Relaxed structures from a DFT study of these cases:
- the reaction Mo(NMe2)4 → Mo(NMe2)3* + NMe2* (with one of the surface's OH pulled off it and onto the Mo in the product's settled form, so that the unit has no bond to the surface; Mo(NMe2)4 = tetrakis(dimethylamido)molybdenum) on amorphous Al2O3 with 7.2 OH per nm²
- the reaction O-H* + Mo(NMe2)4 → O-Mo(NMe2)3* + HNMe2 (Mo(NMe2)4 = tetrakis(dimethylamido)molybdenum) on amorphous Al2O3 with 7.2 OH per nm²
- tetrakis(dimethylamido)molybdenum adsorbed on amorphous Al2O3 with 7.2 OH per nm²

They can include metastable forms and reference structures, such as a clean host or a free molecule. Learned potentials proposed many of the starting structures, and made any amorphous part.

A slab (Al36H14O61), relaxed in r2SCAN+rVV10 with the first 52 atoms held:
111
Lattice="10.3634 0 0 -0.0736 10.699 0 0 0 32.5" pbc="T T F"
H 0.559 4.656 6
H 9.607 0.713 6.198
H 5.632 10.403 6.731
O 0.467 5.129 6.828
O 9.748 10.666 6.761
H 9.216 6.821 7.071
O 5.081 10.394 7.52
H 5.85 3.325 7.611
H 1.074 0.032 7.696
O 8.667 6.339 7.703
O 9.895 2.857 7.856
O 7.309 9.059 7.923
O 7.394 1.112 8.008
O 5.21 2.731 8.013
O 2.407 3.369 8.13
Al 9.449 4.684 8.081
Al 1.776 5.05 8.104
O 2.843 6.349 8.106
Al 8.641 10.293 8.097
O 1.708 0.529 8.281
Al 1.059 2.227 8.485
Al 5.694 1.061 8.626
O 7.882 4.029 8.639
O 9.609 8.793 8.656
Al 8.473 2.212 8.85
Al 5.698 9.097 8.78
Al 8.071 7.672 8.858
O 3.776 9.044 9.201
Al 3.864 3.176 9.336
O 0.419 4.942 9.326
O 9.387 0.712 9.424
Al 3.141 7.388 9.432
O 4.031 1.361 9.509
O 6.329 7.542 9.528
Al 2.936 10.63 9.5
O 5.972 10.427 9.972
Al 6.879 4.149 10.114
O 0.801 2.328 10.245
O 5.134 4.168 10.174
Al 10.305 8.272 10.16
O 1.593 7.613 10.329
O 9.011 7.104 10.36
O 7.605 2.534 10.503
O 2.728 4.054 10.619
Al 0.226 0.58 10.739
O 4.096 6.629 10.674
Al 0.954 4.024 10.782
O 1.936 10.629 10.955
O 7.274 5.504 11.122
Al 5.875 6.843 11.183
O 9.971 9.604 11.252
Al 4.009 4.947 11.604
Al 5.889 10.121 11.642
Al 8.892 5.934 11.701
O 10.053 4.546 11.951
Al 8.016 1.819 12.087
Al 1.986 7.265 12.084
O 9.744 1.326 12.215
O 6.374 8.449 12.193
O 4.389 10.534 12.5
O 6.89 0.554 12.574
O 2.479 5.649 12.571
O 5.234 5.972 12.622
O 0.262 7.421 12.66
Al 2.554 10.394 12.685
O 4.518 3.565 12.764
Al 10.095 9.123 12.898
O 2.733 8.533 13.063
O 7.634 3.124 13.177
O 2.314 1.423 13.326
O 8.609 5.927 13.511
O 0.881 10.224 13.529
Al 0.407 1.206 13.71
Al 3.497 2.589 13.829
Al 6.014 3.336 13.778
Al 9.674 4.361 13.809
Al 7.063 8.505 13.874
Al 5.348 0.235 14.041
O 8.815 8.627 13.968
O 0.306 2.916 14.334
Al 2.267 5.354 14.318
Al 5.127 6.142 14.327
O 5.076 1.913 14.499
O 0.547 5.513 14.525
Al 9.957 7.035 14.46
H 1.245 3.254 14.664
O 2.628 3.737 14.793
O 6.488 7.145 14.808
O 6.627 9.997 14.781
O 6.045 4.715 14.917
O 3.49 6.571 14.882
Al 2.843 8.336 14.934
O 3.899 9.979 14.908
O 9.438 0.914 14.955
Al 7.642 5.624 15.096
O 0.977 8.044 15.17
O 8.654 4.131 15.341
Al 8.055 10.65 15.647
Al 9.193 2.521 15.871
O 8.853 6.737 15.938
H 3.912 10.044 15.88
H 0.814 8.387 16.057
H 8.57 7.581 16.345
O 7.622 1.558 16.353
O 2.993 8.632 16.691
O 8.5 9.405 16.778
H 6.912 1.815 16.94
O 10.163 2.653 17.275
H 2.954 7.892 17.295
H 0.326 1.937 17.624
H 8.776 9.624 17.667

A slab (Al36C6H31MoN3O61), relaxed in r2SCAN+rVV10 with the first 52 atoms held:
138
Lattice="10.3634 0 0 -0.0736 10.699 0 0 0 32.5" pbc="T T F"
H 0.559 4.656 6
H 9.607 0.713 6.198
H 5.632 10.403 6.731
O 0.467 5.129 6.828
O 9.748 10.666 6.761
H 9.216 6.821 7.071
O 5.081 10.394 7.52
H 5.85 3.325 7.611
H 1.074 0.032 7.696
O 8.667 6.339 7.703
O 9.895 2.857 7.856
O 7.309 9.059 7.923
O 7.394 1.112 8.008
O 5.21 2.731 8.013
O 2.407 3.369 8.13
Al 9.449 4.684 8.081
Al 1.776 5.05 8.104
O 2.843 6.349 8.106
Al 8.641 10.293 8.097
O 1.708 0.529 8.281
Al 1.059 2.227 8.485
Al 5.694 1.061 8.626
O 7.882 4.029 8.639
O 9.609 8.793 8.656
Al 8.473 2.212 8.85
Al 5.698 9.097 8.78
Al 8.071 7.672 8.858
O 3.776 9.044 9.201
Al 3.864 3.176 9.336
O 0.419 4.942 9.326
O 9.387 0.712 9.424
Al 3.141 7.388 9.432
O 4.031 1.361 9.509
O 6.329 7.542 9.528
Al 2.936 10.63 9.5
O 5.972 10.427 9.972
Al 6.879 4.149 10.114
O 0.801 2.328 10.245
O 5.134 4.168 10.174
Al 10.305 8.272 10.16
O 1.593 7.613 10.329
O 9.011 7.104 10.36
O 7.605 2.534 10.503
O 2.728 4.054 10.619
Al 0.226 0.58 10.739
O 4.096 6.629 10.674
Al 0.954 4.024 10.782
O 1.936 10.629 10.955
O 7.274 5.504 11.122
Al 5.875 6.843 11.183
O 9.971 9.604 11.252
Al 4.009 4.947 11.604
Al 5.906 10.114 11.644
Al 8.88 5.944 11.724
O 10.048 4.556 11.954
Al 8.03 1.82 12.084
Al 1.988 7.269 12.082
O 9.753 1.323 12.21
O 6.388 8.434 12.199
O 4.393 10.522 12.49
O 6.893 0.565 12.574
O 2.48 5.651 12.564
O 5.242 5.958 12.612
O 4.522 3.548 12.749
O 0.274 7.448 12.676
Al 2.555 10.39 12.686
Al 10.084 9.142 12.901
O 2.749 8.526 13.06
O 7.671 3.128 13.189
O 2.313 1.428 13.324
O 8.612 5.961 13.544
O 0.891 10.22 13.531
Al 0.41 1.203 13.708
Al 6.028 3.333 13.747
Al 3.498 2.592 13.829
Al 9.627 4.389 13.817
Al 7.074 8.454 13.888
Al 5.329 0.221 14.03
O 8.821 8.655 13.996
O 0.278 2.916 14.343
Al 2.273 5.35 14.304
Al 5.159 6.107 14.312
Al 9.966 7.043 14.444
O 5.081 1.905 14.499
O 0.555 5.507 14.522
H 1.205 3.254 14.661
O 2.637 3.739 14.801
O 6.578 9.949 14.758
O 9.417 0.891 14.91
O 6.023 4.667 14.912
O 3.523 6.55 14.867
O 6.493 7.119 14.852
Al 2.862 8.315 14.919
O 3.842 10.004 14.9
O 1.031 8.025 15.2
O 8.675 4.138 15.381
Al 7.59 5.597 15.385
Al 7.996 10.671 15.594
Al 9.12 2.481 15.804
H 3.822 10.092 15.868
O 8.966 6.808 15.964
O 7.487 1.609 16.151
H 0.96 8.04 16.165
H 6.606 1.948 16.315
O 3.053 8.492 16.716
H 0.729 4.589 16.919
H 8.771 8.931 17.011
O 8.391 9.82 17.026
H 3.716 7.913 17.095
H 2.2 5.557 17.233
H 5.123 6.134 17.194
O 9.981 2.487 17.304
H 6.228 7.513 17.339
N 7.164 5.6 17.396
H 6.04 3.821 17.486
H 10.109 1.625 17.705
C 1.267 5.165 17.664
C 6.031 6.499 17.697
H 7.776 3.645 17.886
Mo 8.951 6.608 17.873
C 6.901 4.286 17.985
N 0.461 6.267 18.148
H 1.53 4.488 18.486
H 2.047 7.532 18.661
H 5.83 6.526 18.774
H 7.7 9.468 19.012
H 6.656 4.378 19.05
C 1.183 7.062 19.142
N 8.359 7.547 19.399
H 0.558 7.859 19.543
C 7.736 8.767 19.845
H 8.882 5.562 19.892
H 1.531 6.419 19.961
H 6.725 8.566 20.22
C 8.489 6.483 20.386
H 8.317 9.204 20.667
H 7.525 6.207 20.824
H 9.199 6.75 21.176

A slab (Al36C6H31MoN3O61), relaxed in r2SCAN+rVV10 with the first 52 atoms held:
138
Lattice="10.3634 0 0 -0.0736 10.699 0 0 0 32.5" pbc="T T F"
H 0.559 4.656 6
H 9.607 0.713 6.198
H 5.632 10.403 6.731
O 0.467 5.129 6.828
O 9.748 10.666 6.761
H 9.216 6.821 7.071
O 5.081 10.394 7.52
H 5.85 3.325 7.611
H 1.074 0.032 7.696
O 8.667 6.339 7.703
O 9.895 2.857 7.856
O 7.309 9.059 7.923
O 7.394 1.112 8.008
O 5.21 2.731 8.013
O 2.407 3.369 8.13
Al 9.449 4.684 8.081
Al 1.776 5.05 8.104
O 2.843 6.349 8.106
Al 8.641 10.293 8.097
O 1.708 0.529 8.281
Al 1.059 2.227 8.485
Al 5.694 1.061 8.626
O 7.882 4.029 8.639
O 9.609 8.793 8.656
Al 8.473 2.212 8.85
Al 5.698 9.097 8.78
Al 8.071 7.672 8.858
O 3.776 9.044 9.201
Al 3.864 3.176 9.336
O 0.419 4.942 9.326
O 9.387 0.712 9.424
Al 3.141 7.388 9.432
O 4.031 1.361 9.509
O 6.329 7.542 9.528
Al 2.936 10.63 9.5
O 5.972 10.427 9.972
Al 6.879 4.149 10.114
O 0.801 2.328 10.245
O 5.134 4.168 10.174
Al 10.305 8.272 10.16
O 1.593 7.613 10.329
O 9.011 7.104 10.36
O 7.605 2.534 10.503
O 2.728 4.054 10.619
Al 0.226 0.58 10.739
O 4.096 6.629 10.674
Al 0.954 4.024 10.782
O 1.936 10.629 10.955
O 7.274 5.504 11.122
Al 5.875 6.843 11.183
O 9.971 9.604 11.252
Al 4.009 4.947 11.604
Al 5.913 10.118 11.648
Al 8.887 5.942 11.711
O 10.039 4.542 11.943
Al 8.038 1.823 12.084
Al 1.978 7.264 12.08
O 9.76 1.332 12.2
O 6.376 8.438 12.206
O 4.409 10.526 12.51
O 6.903 0.563 12.594
O 2.47 5.646 12.567
O 5.233 5.978 12.63
O 0.258 7.434 12.654
Al 2.57 10.393 12.676
O 4.539 3.555 12.755
Al 10.104 9.134 12.901
O 2.744 8.529 13.05
O 7.695 3.134 13.197
O 2.334 1.438 13.321
O 8.59 5.963 13.503
O 0.909 10.232 13.513
Al 0.445 1.222 13.674
Al 3.517 2.601 13.837
Al 6.045 3.346 13.761
Al 9.558 4.374 13.806
Al 7.058 8.432 13.891
Al 5.363 0.223 14.049
O 8.794 8.705 13.961
O 0.272 2.928 14.326
Al 2.235 5.353 14.308
Al 5.13 6.12 14.337
Al 9.905 7.009 14.426
O 5.103 1.908 14.504
O 0.513 5.488 14.528
H 1.196 3.279 14.63
O 2.631 3.743 14.8
O 6.621 9.95 14.81
O 9.475 0.899 14.879
O 6.012 4.679 14.92
O 3.475 6.561 14.882
O 6.427 7.161 14.921
Al 2.818 8.32 14.908
O 3.881 9.973 14.917
O 0.959 8.026 15.121
O 8.645 4.107 15.404
Al 7.554 5.557 15.517
Al 8.127 10.597 15.518
Al 9.215 2.474 15.829
O 8.856 6.855 15.897
H 3.844 10.092 15.88
H 0.815 8.267 16.044
O 7.679 1.478 16.315
H 6.841 1.781 16.662
O 2.902 8.589 16.693
O 8.86 9.564 16.766
H 5.595 8.995 17.004
H 5.235 6.707 17.148
H 2.937 7.792 17.224
H 9.633 9.986 17.16
O 10.177 2.395 17.264
H 0.626 2.898 17.313
H 5.089 4.963 17.398
N 7.082 5.694 17.449
Mo 8.101 7.644 17.516
C 5.641 5.861 17.705
H 6.884 3.668 18.036
H 8.546 4.258 17.991
C 5.645 9.181 18.079
C 7.525 4.541 18.238
H 5.701 10.269 18.238
H 4.709 8.831 18.527
N 6.8 8.533 18.656
H 0.854 8.977 18.683
H 9.813 5.543 18.804
H 5.452 6.037 18.771
N 9.562 7.626 18.752
H 0.947 6.474 18.971
H 9.645 9.711 19.12
C 10.244 6.438 19.24
C 10.269 8.822 19.218
H 7.46 4.749 19.313
C 6.828 8.677 20.099
H 10.187 6.367 20.335
H 0.152 8.714 20.28
H 6.825 9.74 20.376
H 7.715 8.202 20.513
H 5.939 8.222 20.554

A slab (Al36C8H38MoN4O61), relaxed in r2SCAN+rVV10 with the first 52 atoms held:
148
Lattice="10.3634 0 0 -0.0736 10.699 0 0 0 32.5" pbc="T T F"
H 0.559 4.656 6
H 9.607 0.713 6.198
H 5.632 10.403 6.731
O 0.467 5.129 6.828
O 9.748 10.666 6.761
H 9.216 6.821 7.071
O 5.081 10.394 7.52
H 5.85 3.325 7.611
H 1.074 0.032 7.696
O 8.667 6.339 7.703
O 9.895 2.857 7.856
O 7.309 9.059 7.923
O 7.394 1.112 8.008
O 5.21 2.731 8.013
O 2.407 3.369 8.13
Al 9.449 4.684 8.081
Al 1.776 5.05 8.104
O 2.843 6.349 8.106
Al 8.641 10.293 8.097
O 1.708 0.529 8.281
Al 1.059 2.227 8.485
Al 5.694 1.061 8.626
O 7.882 4.029 8.639
O 9.609 8.793 8.656
Al 8.473 2.212 8.85
Al 5.698 9.097 8.78
Al 8.071 7.672 8.858
O 3.776 9.044 9.201
Al 3.864 3.176 9.336
O 0.419 4.942 9.326
O 9.387 0.712 9.424
Al 3.141 7.388 9.432
O 4.031 1.361 9.509
O 6.329 7.542 9.528
Al 2.936 10.63 9.5
O 5.972 10.427 9.972
Al 6.879 4.149 10.114
O 0.801 2.328 10.245
O 5.134 4.168 10.174
Al 10.305 8.272 10.16
O 1.593 7.613 10.329
O 9.011 7.104 10.36
O 7.605 2.534 10.503
O 2.728 4.054 10.619
Al 0.226 0.58 10.739
O 4.096 6.629 10.674
Al 0.954 4.024 10.782
O 1.936 10.629 10.955
O 7.274 5.504 11.122
Al 5.875 6.843 11.183
O 9.971 9.604 11.252
Al 4.009 4.947 11.604
Al 5.878 10.12 11.638
Al 8.894 5.931 11.702
O 10.066 4.552 11.954
Al 7.996 1.819 12.093
Al 1.992 7.277 12.079
O 9.711 1.3 12.211
O 6.376 8.456 12.194
O 4.371 10.549 12.467
O 6.858 0.56 12.588
O 2.475 5.647 12.558
O 5.237 5.972 12.618
O 0.28 7.436 12.666
Al 2.542 10.392 12.704
O 4.484 3.606 12.811
Al 10.092 9.136 12.901
O 2.741 8.524 13.072
O 7.603 3.125 13.18
O 2.27 1.446 13.292
O 8.632 5.94 13.506
O 0.877 10.232 13.541
Al 0.339 1.202 13.732
Al 3.488 2.544 13.778
Al 6.006 3.333 13.815
Al 9.709 4.36 13.822
Al 7.084 8.523 13.871
Al 5.325 0.233 14.018
O 8.831 8.607 13.978
Al 2.27 5.394 14.29
Al 5.144 6.154 14.321
O 0.176 2.868 14.364
O 5.034 1.912 14.488
O 0.571 5.521 14.531
Al 9.989 7.068 14.459
O 2.574 3.707 14.806
O 6.519 7.141 14.781
O 6.582 9.985 14.789
O 3.817 10.067 14.842
H 1.626 3.337 14.859
O 6.041 4.722 14.934
O 3.502 6.541 14.874
O 9.381 0.801 14.998
Al 2.832 8.341 14.958
Al 7.658 5.634 15.069
O 1.01 8.034 15.23
O 8.671 4.191 15.364
Al 7.956 0.081 15.742
Al 9.212 2.529 15.733
H 3.793 10.12 15.82
O 8.868 6.762 15.924
O 7.474 1.802 16.085
H 0.725 8.434 16.106
O 3.262 8.636 16.645
H 6.855 2.134 16.737
H 9.341 6.489 16.721
H 6.932 8.162 16.809
H 0.707 4.818 16.958
O 10.06 2.509 17.25
H 0.278 1.766 17.417
H 2.858 8.232 17.423
H 9.474 9.273 17.405
N 7.986 9.909 17.362
H 2.028 5.874 17.529
O 0.074 8.924 17.549
C 7.098 8.794 17.675
C 1.182 5.257 17.84
H 8.939 4.866 18.023
H 6.115 9.141 18.03
H 8.84 0.904 18.377
H 1.553 4.416 18.44
C 8.17 0.061 18.548
H 7.534 8.176 18.476
N 0.236 6.068 18.607
H 7.189 0.461 18.853
C 9.395 5.301 18.923
Mo 0.578 7.902 19.084
H 3.835 9.661 19.12
H 4.39 7.19 19.189
H 8.669 5.938 19.432
N 2.485 8.062 19.397
H 2.166 10.142 19.41
H 8.475 10.174 19.393
H 9.637 4.446 19.569
H 3.082 6.067 19.618
C 2.935 9.415 19.697
C 3.472 7.07 19.783
H 3.747 7.168 20.842
N 10.129 8.043 20.845
H 3.158 9.546 20.765
H 10.214 10.143 20.792
H 10.177 6.003 21.349
C 9.971 9.336 21.488
C 9.971 6.967 21.811
H 8.937 9.494 21.825
H 8.948 6.946 22.212
H 0.26 9.433 22.368
H 0.289 7.094 22.665

A slab (Al36C8H38MoN4O61), relaxed in r2SCAN+rVV10 with the first 52 atoms held:
148
Lattice="10.3634 0 0 -0.0736 10.699 0 0 0 32.5" pbc="T T F"
H 0.559 4.656 6
H 9.607 0.713 6.198
H 5.632 10.403 6.731
O 0.467 5.129 6.828
O 9.748 10.666 6.761
H 9.216 6.821 7.071
O 5.081 10.394 7.52
H 5.85 3.325 7.611
H 1.074 0.032 7.696
O 8.667 6.339 7.703
O 9.895 2.857 7.856
O 7.309 9.059 7.923
O 7.394 1.112 8.008
O 5.21 2.731 8.013
O 2.407 3.369 8.13
Al 9.449 4.684 8.081
Al 1.776 5.05 8.104
O 2.843 6.349 8.106
Al 8.641 10.293 8.097
O 1.708 0.529 8.281
Al 1.059 2.227 8.485
Al 5.694 1.061 8.626
O 7.882 4.029 8.639
O 9.609 8.793 8.656
Al 8.473 2.212 8.85
Al 5.698 9.097 8.78
Al 8.071 7.672 8.858
O 3.776 9.044 9.201
Al 3.864 3.176 9.336
O 0.419 4.942 9.326
O 9.387 0.712 9.424
Al 3.141 7.388 9.432
O 4.031 1.361 9.509
O 6.329 7.542 9.528
Al 2.936 10.63 9.5
O 5.972 10.427 9.972
Al 6.879 4.149 10.114
O 0.801 2.328 10.245
O 5.134 4.168 10.174
Al 10.305 8.272 10.16
O 1.593 7.613 10.329
O 9.011 7.104 10.36
O 7.605 2.534 10.503
O 2.728 4.054 10.619
Al 0.226 0.58 10.739
O 4.096 6.629 10.674
Al 0.954 4.024 10.782
O 1.936 10.629 10.955
O 7.274 5.504 11.122
Al 5.875 6.843 11.183
O 9.971 9.604 11.252
Al 4.009 4.947 11.604
Al 5.926 10.104 11.643
Al 8.884 5.945 11.702
O 10.042 4.548 11.942
Al 8.035 1.815 12.075
Al 1.988 7.278 12.085
O 9.758 1.323 12.223
O 6.396 8.413 12.188
O 4.407 10.526 12.471
O 6.929 0.543 12.569
O 2.472 5.654 12.564
O 5.237 5.969 12.629
O 4.527 3.548 12.743
O 0.276 7.472 12.684
Al 2.569 10.395 12.685
Al 10.094 9.155 12.911
O 2.759 8.535 13.054
O 7.67 3.105 13.198
O 2.321 1.446 13.314
O 8.647 6.032 13.485
O 0.903 10.239 13.527
Al 0.444 1.228 13.706
Al 6.027 3.353 13.747
Al 3.508 2.599 13.831
Al 9.597 4.42 13.798
Al 7.054 8.394 13.879
Al 5.322 0.208 14.022
O 8.792 8.785 14.041
O 0.251 2.938 14.338
Al 2.274 5.352 14.307
Al 5.151 6.11 14.34
Al 9.963 7.011 14.444
O 5.098 1.901 14.493
O 0.554 5.501 14.533
H 1.161 3.281 14.666
O 6.542 9.896 14.719
O 2.645 3.742 14.801
O 5.987 4.66 14.931
O 3.5 6.574 14.869
O 6.501 7.094 14.909
Al 2.853 8.337 14.922
O 3.808 10.049 14.872
O 9.51 0.886 14.984
O 0.981 8.06 15.16
O 8.616 4.155 15.322
Al 8.097 10.49 15.421
Al 7.522 5.568 15.6
Al 8.977 2.475 15.75
H 3.784 10.156 15.839
O 8.982 6.753 16.001
H 0.759 8.551 15.961
O 7.474 1.41 16.085
H 6.548 1.67 16.103
H 8.723 7.617 16.395
O 3.046 8.658 16.671
O 8.52 9.4 16.725
H 2.486 4.999 16.906
H 1.387 6.379 17.055
H 5.351 4.264 17.347
H 2.946 7.941 17.296
O 9.495 2.863 17.379
H 6.806 3.268 17.521
N 7.187 5.344 17.497
H 5.494 6.639 17.541
C 1.894 5.594 17.613
H 8.211 9.599 17.609
H 1.854 2.901 17.827
C 6.332 4.197 17.833
H 7.046 7.447 17.792
H 0.277 7.837 17.889
H 9.656 2.182 18.032
C 6.486 6.537 18.007
N 0.947 4.756 18.315
H 2.612 6.055 18.313
Mo 9.375 5.087 18.365
C 1.6 3.517 18.701
H 6.17 4.148 18.917
C 10.259 7.92 18.903
H 9.786 8.906 19.006
H 6.331 6.472 19.089
H 2.538 3.737 19.23
N 9.337 6.843 19.203
H 7.833 2.622 19.307
H 0.964 2.934 19.366
H 0.751 7.899 19.594
N 9.122 4.125 20.014
C 8.347 2.913 20.219
H 7.917 8.043 20.212
C 8.574 7.181 20.396
H 8.995 2.082 20.541
H 7.955 6.343 20.712
H 7.598 3.049 21.012
H 0.128 5.312 21.075
C 9.865 4.437 21.231
H 9.242 7.457 21.225
H 0.147 3.595 21.518
H 9.189 4.623 22.076
